Relaxed structures: R-3m NaN3(01-12) on I-42d CuInSe2(103)

6 cells of NaN3(01-12) on 2 of CuInSe2(103), with [2-1-10] along [3-1-1]; the film is strained by +4.1% and −0.7% in the plane and −1.1% along its normal. The learned potential PET-MAD placed the film on the substrate, for up to three pairs of terminations. DFT then relaxed up to 6 Å on each side of the interface, with the rest of the substrate held and the rest of the film rigid, and the same atoms of each slab alone.

The interface (28 Cu, 28 In, 126 N, 42 Na and 56 Se atoms), relaxed in r2SCAN+rVV10:
280
Lattice="2.893 10.4423 0 -11.5721 0 0 0 0 56" pbc="T T F"
Se -7.061 4.413 7.312
Se -1.275 4.413 7.312
Se -7.048 0.731 8.107
Se -1.262 0.731 8.107
Cu -8.579 5.796 8.177
Cu -2.793 5.796 8.177
Cu -8.25 2.751 8.523
Cu -2.464 2.751 8.523
In -5.336 9.316 9.252
In 0.45 9.316 9.252
Se -4.283 6.925 9.428
Se 1.503 6.925 9.428
In -5.892 4.821 9.549
In -0.106 4.821 9.549
Se -10.145 2.701 9.955
Se -4.359 2.701 9.955
Cu -6.027 0.83 10.26
Cu -0.241 0.83 10.26
Se -7.405 9.345 10.82
Se -1.619 9.345 10.82
Cu -8.576 7.281 11.311
Cu -2.79 7.281 11.311
Se -7.207 5.368 11.764
Se -1.421 5.368 11.764
In -8.709 3.25 12.048
In -2.923 3.25 12.048
Se -7.054 1.246 12.434
Se -1.268 1.246 12.434
In -5.786 9.687 12.87
In 0 9.687 12.87
Se -4.34 7.532 13.175
Se 1.446 7.532 13.175
Cu -5.786 5.668 13.674
Cu 0 5.668 13.674
Se -10.3 3.658 14.076
Se -4.514 3.658 14.076
Cu -5.786 1.649 14.479
Cu 0 1.649 14.479
Se -7.233 10.227 14.978
Se -1.447 10.227 14.978
In -8.679 8.072 15.283
In -2.893 8.072 15.283
Se -7.058 6.063 15.685
Se -1.272 6.063 15.685
In -8.679 4.053 16.087
In -2.893 4.053 16.087
Se -7.233 1.898 16.392
Se -1.446 1.898 16.392
Cu -8.679 0.034 16.892
Cu -2.893 0.034 16.892
Se -4.514 8.467 17.294
Se 1.272 8.467 17.294
Cu -5.786 6.458 17.696
Cu 0 6.458 17.696
Se -10.126 4.593 18.195
Se -4.34 4.593 18.195
In -5.786 2.439 18.5
In 0 2.439 18.5
Se -9.951 0.429 18.902
Se -4.165 0.429 18.902
In -8.679 8.862 19.305
In -2.893 8.862 19.305
Se -7.233 6.707 19.61
Se -1.447 6.707 19.61
Cu -8.679 4.843 20.109
Cu -2.893 4.843 20.109
Se -7.407 2.834 20.511
Se -1.621 2.834 20.511
Cu -8.679 0.824 20.913
Cu -2.893 0.824 20.913
Se -4.34 9.402 21.413
Se 1.446 9.402 21.413
In -5.786 7.248 21.718
In 0 7.248 21.718
Se -9.951 5.238 22.12
Se -4.165 5.238 22.12
In -5.786 3.229 22.522
In 0 3.229 22.522
Se -10.126 1.074 22.827
Se -4.34 1.074 22.827
Cu -8.679 9.652 23.326
Cu -2.893 9.652 23.326
Se -7.407 7.643 23.729
Se -1.621 7.643 23.729
Cu -8.69 5.652 24.126
Cu -2.989 5.692 24.192
Se -7.236 3.795 24.623
Se -1.52 3.792 24.571
In -8.653 1.615 24.901
In -2.904 1.604 24.935
Se -4.154 10.042 25.299
Se 1.629 10.043 25.306
In 0.002 8.071 25.736
In -5.859 8.125 25.814
Se 1.397 5.856 26.01
Se -4.409 5.934 26.148
Cu -0.047 3.981 26.433
Cu -5.875 4.055 26.593
Se -10.408 1.948 26.808
Se -4.562 2.068 26.913
Cu -5.73 0.009 27.316
Cu -8.696 10.31 27.365
Se -1.321 8.658 27.891
In -8.59 6.299 28.003
In -2.725 6.521 28.049
Se -7.235 8.487 27.997
Se -1.148 4.52 28.491
In -8.613 2.053 28.638
Se -7.133 4.252 28.648
In -2.689 2.438 28.659
Se -4.406 10.439 29.073
Se -1.376 0.406 29.231
N -9.154 6.503 30.269
N -3.14 6.672 30.328
Na -0.229 8.846 30.723
N -9.553 2.388 30.808
N -3.483 3.27 30.834
N 1.395 6.438 30.859
N -3.859 7.33 31.003
Na -6.834 7.004 31.215
N -10.615 2.605 31.283
N -4.383 3.901 31.274
Na -1.516 4.897 31.341
N -4.394 0.148 31.54
Na -7.367 3.283 31.506
N 0.403 6.395 31.468
N -7.636 9.24 31.547
Na -5.562 10.359 31.603
N -5.246 4.536 31.737
N -4.557 7.947 31.699
N -5.375 0.705 31.819
Na -2.196 1.27 31.763
N -0.072 2.815 31.784
N -8.76 9.335 31.843
N -6.375 1.266 32.093
N 1.672 9.43 32.123
N -1.845 5.081 33.735
N -7.102 6.792 33.702
N -8.026 3.503 33.82
N -2.665 1.663 34.048
N -0.874 8.493 34.026
N -6.041 10.419 34.008
N -9.035 3.92 34.25
N -2.787 5.579 34.229
Na 0.315 6.461 34.2
N -8.049 7.243 34.237
Na -0.569 2.972 34.301
Na -5.854 4.744 34.263
Na -4.944 8.216 34.251
N -9.972 0.387 34.363
Na -6.83 1.283 34.388
N -3.668 2.148 34.407
N -1.855 9.017 34.377
Na 1.253 9.82 34.383
N -11.014 0.801 34.719
N -10.047 4.335 34.68
N -3.73 6.076 34.72
N -2.849 9.548 34.728
N -4.671 2.636 34.775
N -8.995 7.692 34.765
N -7.411 1.249 36.654
N -1.143 2.989 36.654
N -6.447 4.729 36.654
N -0.178 6.47 36.654
N -5.482 8.21 36.654
N 0.786 9.951 36.654
N -2.897 0.207 37.174
Na 0.232 1.072 37.171
N -8.201 1.948 37.174
Na -5.072 2.812 37.171
N -1.933 3.688 37.174
Na 1.196 4.553 37.171
N -7.237 5.428 37.174
Na -4.108 6.293 37.171
N -0.968 7.169 37.174
Na 2.16 8.033 37.171
N -6.272 8.909 37.174
Na -3.143 9.774 37.171
N -3.689 0.905 37.694
N -8.992 2.645 37.694
N -2.724 4.386 37.694
N -8.028 6.126 37.694
N -1.76 7.866 37.694
N -7.064 9.607 37.694
N -0.512 0.884 39.475
N -5.816 2.624 39.475
N 0.452 4.364 39.475
N -4.851 6.105 39.475
N 1.417 7.845 39.475
N -3.887 9.585 39.475
Na -4.441 0.707 39.992
N -1.302 1.583 39.996
Na -9.745 2.447 39.992
N -6.606 3.323 39.996
Na -3.477 4.187 39.992
N -0.338 5.063 39.996
Na -8.781 5.928 39.992
N -5.641 6.804 39.996
Na -2.513 7.668 39.992
N 0.627 8.544 39.996
Na -7.817 9.409 39.992
N -4.677 10.285 39.996
N -8.362 0.539 40.515
N -2.094 2.28 40.515
N -7.397 4.02 40.515
N -1.129 5.761 40.515
N -6.433 7.501 40.515
N -0.165 9.242 40.515
N -5.185 0.518 42.296
N -10.489 2.259 42.296
N -4.221 3.999 42.296
N -9.525 5.739 42.296
N -3.256 7.48 42.296
N -8.56 9.22 42.296
Na -9.114 0.341 42.813
N -5.975 1.217 42.817
Na -2.846 2.082 42.813
N 0.293 2.958 42.817
Na -8.15 3.822 42.813
N -5.011 4.698 42.817
Na -1.882 5.562 42.813
N 1.258 6.439 42.817
Na -7.186 7.303 42.813
N -4.046 8.179 42.817
Na -0.917 9.043 42.813
N 2.222 9.919 42.817
N -1.463 0.174 43.337
N -6.767 1.915 43.337
N -0.498 3.655 43.337
N -5.802 5.396 43.337
N 0.466 7.136 43.337
N -4.838 8.876 43.337
N -9.439 0.622 45.262
N -3.171 2.363 45.262
N -8.475 4.103 45.262
N -2.207 5.843 45.262
N -7.511 7.584 45.262
N -1.242 9.324 45.262
N -10.447 1.099 45.633
N -4.178 2.84 45.633
N -9.482 4.58 45.633
N -3.214 6.32 45.633
N -8.518 8.061 45.633
N -2.25 9.801 45.633
Na -1.996 0.238 45.706
Na -7.3 1.978 45.706
Na -1.032 3.719 45.706
Na -6.336 5.459 45.706
Na -0.067 7.2 45.706
Na -5.371 8.94 45.706
N 0.122 1.575 45.998
N -5.182 3.315 45.998
N 1.086 5.055 45.998
N -4.218 6.796 45.998
N 2.05 8.536 45.998
N -3.253 10.277 45.998
N -2.26 0.389 48.231
N -7.564 2.129 48.231
N -1.296 3.87 48.231
N -6.6 5.61 48.231
N -0.331 7.35 48.231
N -5.635 9.091 48.231
Na -0.174 1.694 48.435
Na -5.478 3.434 48.435
Na 0.79 5.174 48.435
Na -4.513 6.915 48.435
Na 1.755 8.655 48.435
Na -3.549 10.396 48.435
N -3.329 0.828 48.465
N -8.633 2.568 48.465
N -2.365 4.309 48.465
N -7.669 6.049 48.465
N -1.401 7.789 48.465
N -6.704 9.53 48.465
N -4.387 1.264 48.691
N -9.691 3.005 48.691
N -3.422 4.745 48.691
N -8.726 6.485 48.691
N -2.458 8.226 48.691
N -7.762 9.966 48.691

The strained slab of R-3m NaN3(01-12) alone (126 N and 42 Na atoms), relaxed in r2SCAN+rVV10:
168
Lattice="2.893 10.4423 0 -11.5721 0 0 0 0 30.72" pbc="T T F"
N -4.497 0.207 6.684
N -9.795 1.962 6.685
N -3.533 3.687 6.683
N -8.83 5.444 6.685
N -2.569 7.168 6.678
N -7.866 8.923 6.688
N -5.552 0.657 6.907
Na -2.442 1.527 6.944
N -10.855 2.398 6.908
Na -7.74 3.281 6.944
N -4.587 4.138 6.907
Na -1.477 5.008 6.943
N -9.891 5.879 6.907
Na -6.775 6.761 6.946
N -3.622 7.618 6.905
Na -0.513 8.489 6.942
N -8.927 9.36 6.908
Na -5.811 10.242 6.946
N -6.617 1.111 7.133
N -0.355 2.838 7.132
N -5.652 4.592 7.133
N 0.609 6.319 7.132
N -4.687 8.073 7.135
N 1.573 9.8 7.131
N -2.735 1.634 9.362
N -8.034 3.384 9.363
N -1.771 5.116 9.361
N -7.07 6.864 9.364
N -0.807 8.596 9.361
N -6.105 10.345 9.364
N -10.008 0.373 9.727
Na -6.886 1.242 9.666
N -3.74 2.113 9.727
Na -0.621 2.975 9.665
N -9.043 3.854 9.726
Na -5.921 4.723 9.666
N -2.775 5.594 9.727
Na 0.343 6.456 9.665
N -8.079 7.334 9.727
Na -4.956 8.204 9.666
N -1.811 9.075 9.726
Na 1.307 9.936 9.665
N -11.021 0.844 10.09
N -4.749 2.593 10.091
N -10.057 4.325 10.091
N -3.784 6.074 10.092
N -9.093 7.806 10.09
N -2.82 9.556 10.092
N -7.424 1.293 12.029
N -1.156 3.033 12.029
N -6.46 4.774 12.029
N -0.192 6.514 12.029
N -5.495 8.254 12.029
N 0.773 9.995 12.029
N -2.91 0.251 12.55
Na 0.219 1.116 12.546
N -8.214 1.992 12.55
Na -5.085 2.856 12.546
N -1.946 3.732 12.55
Na 1.183 4.597 12.546
N -7.25 5.473 12.55
Na -4.121 6.337 12.546
N -0.982 7.213 12.55
Na 2.147 8.077 12.546
N -6.285 8.953 12.55
Na -3.157 9.818 12.546
N -3.702 0.949 13.069
N -9.006 2.689 13.069
N -2.737 4.43 13.069
N -8.041 6.17 13.069
N -1.773 7.91 13.069
N -7.077 9.651 13.069
N -0.525 0.928 14.85
N -5.829 2.668 14.85
N 0.439 4.408 14.85
N -4.865 6.149 14.85
N 1.404 7.889 14.85
N -3.9 9.63 14.85
Na -4.455 0.751 15.367
N -1.315 1.627 15.371
Na -9.758 2.491 15.367
N -6.619 3.367 15.371
Na -3.49 4.231 15.367
N -0.351 5.107 15.371
Na -8.794 5.972 15.367
N -5.655 6.848 15.371
Na -2.526 7.712 15.367
N 0.613 8.588 15.371
Na -7.83 9.453 15.367
N -4.69 10.329 15.371
N -8.375 0.584 15.891
N -2.107 2.324 15.891
N -7.411 4.064 15.891
N -1.142 5.805 15.891
N -6.446 7.545 15.891
N -0.178 9.286 15.891
N -5.198 0.562 17.671
N -10.502 2.303 17.671
N -4.234 4.043 17.671
N -9.538 5.784 17.671
N -3.269 7.524 17.671
N -8.573 9.264 17.671
Na -9.128 0.385 18.188
N -5.988 1.261 18.192
Na -2.859 2.126 18.188
N 0.28 3.002 18.192
Na -8.163 3.866 18.188
N -5.024 4.742 18.192
Na -1.895 5.607 18.188
N 1.244 6.483 18.192
Na -7.199 7.347 18.188
N -4.06 8.223 18.192
Na -0.931 9.087 18.188
N 2.209 9.963 18.192
N -1.476 0.218 18.712
N -6.78 1.959 18.712
N -0.512 3.699 18.712
N -5.816 5.44 18.712
N 0.453 7.18 18.712
N -4.851 8.92 18.712
N -9.453 0.667 20.637
N -3.184 2.407 20.637
N -8.488 4.147 20.637
N -2.22 5.888 20.637
N -7.524 7.628 20.637
N -1.256 9.368 20.637
N -10.46 1.143 21.008
N -4.192 2.884 21.008
N -9.496 4.624 21.008
N -3.227 6.364 21.008
N -8.531 8.105 21.008
N -2.263 9.845 21.008
Na -2.009 0.282 21.081
Na -7.313 2.022 21.081
Na -1.045 3.763 21.081
Na -6.349 5.503 21.081
Na -0.081 7.244 21.081
Na -5.385 8.984 21.081
N 0.109 1.619 21.373
N -5.195 3.359 21.373
N 1.073 5.099 21.373
N -4.231 6.84 21.373
N 2.037 8.58 21.373
N -3.267 10.321 21.373
N -2.273 0.433 23.606
N -7.577 2.173 23.606
N -1.309 3.914 23.606
N -6.613 5.654 23.606
N -0.345 7.395 23.606
N -5.649 9.135 23.606
N -3.342 0.872 23.841
Na -0.187 1.738 23.81
N -8.646 2.612 23.841
Na -5.491 3.478 23.81
N -2.378 4.353 23.841
Na 0.777 5.219 23.81
N -7.682 6.093 23.841
Na -4.527 6.959 23.81
N -1.414 7.833 23.841
Na 1.742 8.699 23.81
N -6.718 9.574 23.841
Na -3.562 10.44 23.81
N -4.4 1.308 24.067
N -9.704 3.049 24.067
N -3.436 4.789 24.067
N -8.739 6.529 24.067
N -2.471 8.27 24.067
N -7.775 10.01 24.067

The interface (28 Cu, 28 In, 126 N, 42 Na and 56 Se atoms), relaxed in r2SCAN+rVV10:
280
Lattice="2.893 10.4423 0 -11.5721 0 0 0 0 56" pbc="T T F"
Se -4.136 6.345 7.131
Se 1.65 6.345 7.131
Se -9.964 2.144 7.955
Se -4.178 2.144 7.955
In -5.3 4.49 8.19
In 0.486 4.49 8.19
Se -7.276 8.426 8.858
Se -1.49 8.426 8.858
In -11.188 0.287 9.184
In -5.402 0.287 9.184
Cu -8.875 6.506 9.23
Cu -3.089 6.506 9.23
Se -7.391 4.542 9.748
Se -1.605 4.542 9.748
Cu -8.807 2.543 10.03
Cu -3.021 2.543 10.03
Se -7.388 0.664 10.739
Se -1.602 0.664 10.739
In -5.801 8.8 10.948
In -0.015 8.8 10.948
Se -4.149 6.852 11.394
Se 1.637 6.852 11.394
In -5.823 4.88 11.8
In -0.037 4.88 11.8
Se -10.126 2.746 12.075
Se -4.34 2.746 12.075
Cu -5.789 0.86 12.551
Cu -0.003 0.86 12.551
Se -7.407 9.291 12.994
Se -1.621 9.291 12.994
Cu -8.679 7.282 13.396
Cu -2.893 7.282 13.396
Se -7.233 5.418 13.895
Se -1.446 5.418 13.895
In -8.679 3.263 14.2
In -2.893 3.263 14.2
Se -7.058 1.254 14.603
Se -1.272 1.254 14.603
In -5.786 9.687 15.005
In 0 9.687 15.005
Se -4.34 7.532 15.31
Se 1.446 7.532 15.31
Cu -5.786 5.668 15.809
Cu 0 5.668 15.809
Se -10.3 3.658 16.211
Se -4.514 3.658 16.211
Cu -5.786 1.649 16.613
Cu 0 1.649 16.613
Se -7.233 10.227 17.113
Se -1.447 10.227 17.113
In -8.679 8.072 17.418
In -2.893 8.072 17.418
Se -7.058 6.063 17.82
Se -1.272 6.063 17.82
In -8.679 4.053 18.222
In -2.893 4.053 18.222
Se -7.233 1.898 18.527
Se -1.446 1.898 18.527
Cu -8.679 0.034 19.026
Cu -2.893 0.034 19.026
Se -4.514 8.467 19.429
Se 1.272 8.467 19.429
Cu -5.786 6.458 19.831
Cu 0 6.458 19.831
Se -10.126 4.593 20.33
Se -4.34 4.593 20.33
In -5.786 2.439 20.635
In 0 2.439 20.635
Se -9.951 0.429 21.037
Se -4.165 0.429 21.037
In -8.679 8.862 21.44
In -2.893 8.862 21.44
Se -7.233 6.707 21.745
Se -1.447 6.707 21.745
Cu -8.679 4.843 22.244
Cu -2.893 4.843 22.244
Se -7.407 2.834 22.646
Se -1.621 2.834 22.646
Cu -8.679 0.824 23.048
Cu -2.893 0.824 23.048
Se -4.34 9.402 23.548
Se 1.446 9.402 23.548
In -5.786 7.248 23.853
In 0 7.248 23.853
Se -4.17 5.241 24.271
Se -9.908 5.279 24.287
In 0.025 3.26 24.63
In -5.831 3.253 24.692
Se -10.134 1.077 24.911
Se -4.378 1.085 24.902
Cu -8.579 9.594 25.407
Cu -2.892 9.668 25.492
Se -7.337 7.605 25.95
Se -1.655 7.611 25.885
Cu -8.844 5.672 26.443
Cu -3.078 5.656 26.406
Se -1.456 3.824 26.679
Se -7.317 3.753 26.78
In -2.866 1.62 26.945
In -8.812 1.579 27.106
Se 1.647 10.028 27.37
In 0.398 7.762 27.458
Se -4.104 10.15 27.541
In -5.317 7.833 27.624
Cu 0.405 3.964 28.114
Cu -5.417 3.741 28.164
Se -4.205 5.77 28.497
Se -9.936 5.892 28.554
Se -10.263 2.047 29.138
Se -4.06 2.077 29.124
Cu -6.205 1.198 29.194
Cu -0.467 0.565 29.342
N -1.278 0.048 31.045
N -6.816 1.431 31.059
N -4.868 8.517 31.195
N -2.321 0.306 31.546
Na -3.747 6.308 31.535
N -7.699 2.016 31.583
Na -9.95 4.766 31.632
N -5.836 4.913 31.569
N -5.856 9.022 31.566
Na -2.744 9.757 31.629
N -0.397 3.414 31.701
N 0.542 6.991 31.679
Na -8.935 8.175 31.651
Na -4.606 2.898 31.775
N -6.842 5.474 31.752
N -0.573 7.317 31.777
Na -10.747 1.314 31.885
N -1.487 3.803 31.859
N -7.862 6.039 31.942
N -1.702 7.647 31.884
N -6.857 9.528 31.934
N -2.586 4.194 32.024
N -3.344 0.547 32.052
N -8.562 2.592 32.116
N -3.059 9.978 34.038
N -5.012 2.912 34.142
N -10.226 4.807 34.144
N -4.033 6.487 34.065
N 2.306 8.352 34.093
N -11.192 1.304 34.215
Na -8.141 6.153 34.443
Na -1.914 7.793 34.427
N -6.924 0.028 34.471
Na -3.8 0.817 34.483
Na -9.064 2.693 34.516
N -5.967 3.468 34.533
Na -2.87 4.355 34.465
N 0.319 5.235 34.506
N -5.013 6.979 34.476
N 1.274 8.73 34.496
Na -7.147 9.596 34.462
N -0.648 1.751 34.557
N -7.899 0.523 34.903
N -1.678 2.198 34.903
N -6.924 4.025 34.923
N -0.715 5.666 34.868
N -5.998 7.475 34.887
N 0.236 9.111 34.898
N -4.337 0.908 36.822
N -9.64 2.648 36.822
N -3.372 4.389 36.822
N -8.676 6.129 36.822
N -2.408 7.869 36.822
N -7.712 9.61 36.822
Na -8.266 0.731 37.34
N -5.127 1.607 37.343
Na -1.998 2.471 37.34
N -10.431 3.347 37.343
Na -7.302 4.212 37.34
N -4.162 5.088 37.343
Na -1.034 5.952 37.34
N -9.466 6.828 37.343
Na -6.337 7.692 37.34
N -3.198 8.568 37.343
Na -0.069 9.433 37.34
N -8.502 10.309 37.343
N -0.614 0.564 37.863
N -5.918 2.304 37.863
N 0.35 4.045 37.863
N -4.954 5.785 37.863
N 1.314 7.525 37.863
N -3.99 9.266 37.863
N -9.01 0.543 39.643
N -2.741 2.283 39.643
N -8.045 4.023 39.643
N -1.777 5.764 39.643
N -7.081 7.504 39.643
N -0.813 9.244 39.643
Na -1.367 0.366 40.161
N -9.8 1.242 40.164
Na -6.671 2.106 40.161
N -3.532 2.982 40.164
Na -0.403 3.846 40.161
N -8.835 4.722 40.164
Na -5.707 5.587 40.161
N -2.567 6.463 40.164
Na 0.562 7.327 40.161
N -7.871 8.203 40.164
Na -4.742 9.067 40.161
N -1.603 9.943 40.164
N -5.287 0.199 40.684
N -10.591 1.939 40.684
N -4.323 3.679 40.684
N -9.627 5.42 40.684
N -3.359 7.16 40.684
N -8.663 8.9 40.684
N -2.111 0.177 42.464
N -7.415 1.918 42.464
N -1.146 3.658 42.464
N -6.45 5.399 42.464
N -0.182 7.139 42.464
N -5.486 8.879 42.464
Na -6.04 0 42.982
N -2.901 0.876 42.985
Na 0.228 1.741 42.982
N -8.205 2.617 42.985
Na -5.076 3.481 42.982
N -1.937 4.357 42.985
Na 1.192 5.221 42.982
N -7.24 6.097 42.985
Na -4.112 6.962 42.982
N -0.972 7.838 42.985
Na 2.157 8.702 42.982
N -6.276 9.578 42.985
N -3.692 1.574 43.505
N -8.996 3.314 43.505
N -2.728 5.054 43.505
N -8.032 6.795 43.505
N -1.764 8.535 43.505
N -7.068 10.276 43.505
N -6.365 0.281 45.43
N -0.097 2.022 45.43
N -5.401 3.762 45.43
N 0.867 5.503 45.43
N -4.436 7.243 45.43
N 1.832 8.983 45.43
N -7.372 0.758 45.801
N -1.104 2.499 45.801
N -6.408 4.239 45.801
N -0.14 5.979 45.801
N -5.444 7.72 45.801
N 0.824 9.46 45.801
Na -4.226 1.637 45.874
Na -9.53 3.378 45.874
Na -3.261 5.118 45.874
Na -8.565 6.859 45.874
Na -2.297 8.599 45.874
Na -7.601 10.339 45.874
N -8.376 1.234 46.166
N -2.108 2.974 46.166
N -7.412 4.714 46.166
N -1.144 6.455 46.166
N -6.447 8.195 46.166
N -0.179 9.935 46.166
N -10.758 0.048 48.4
N -4.49 1.788 48.4
N -9.794 3.529 48.4
N -3.525 5.269 48.4
N -8.829 7.009 48.4
N -2.561 8.75 48.4
N -0.255 0.487 48.634
Na -8.672 1.353 48.604
N -5.559 2.227 48.634
Na -2.404 3.093 48.604
N 0.709 3.968 48.634
Na -7.708 4.833 48.604
N -4.595 5.708 48.634
Na -1.439 6.574 48.604
N 1.674 7.448 48.634
Na -6.743 8.314 48.604
N -3.63 9.189 48.634
Na -0.475 10.055 48.604
N -1.312 0.923 48.86
N -6.616 2.663 48.86
N -0.348 4.404 48.86
N -5.652 6.144 48.86
N 0.616 7.885 48.86
N -4.688 9.625 48.86
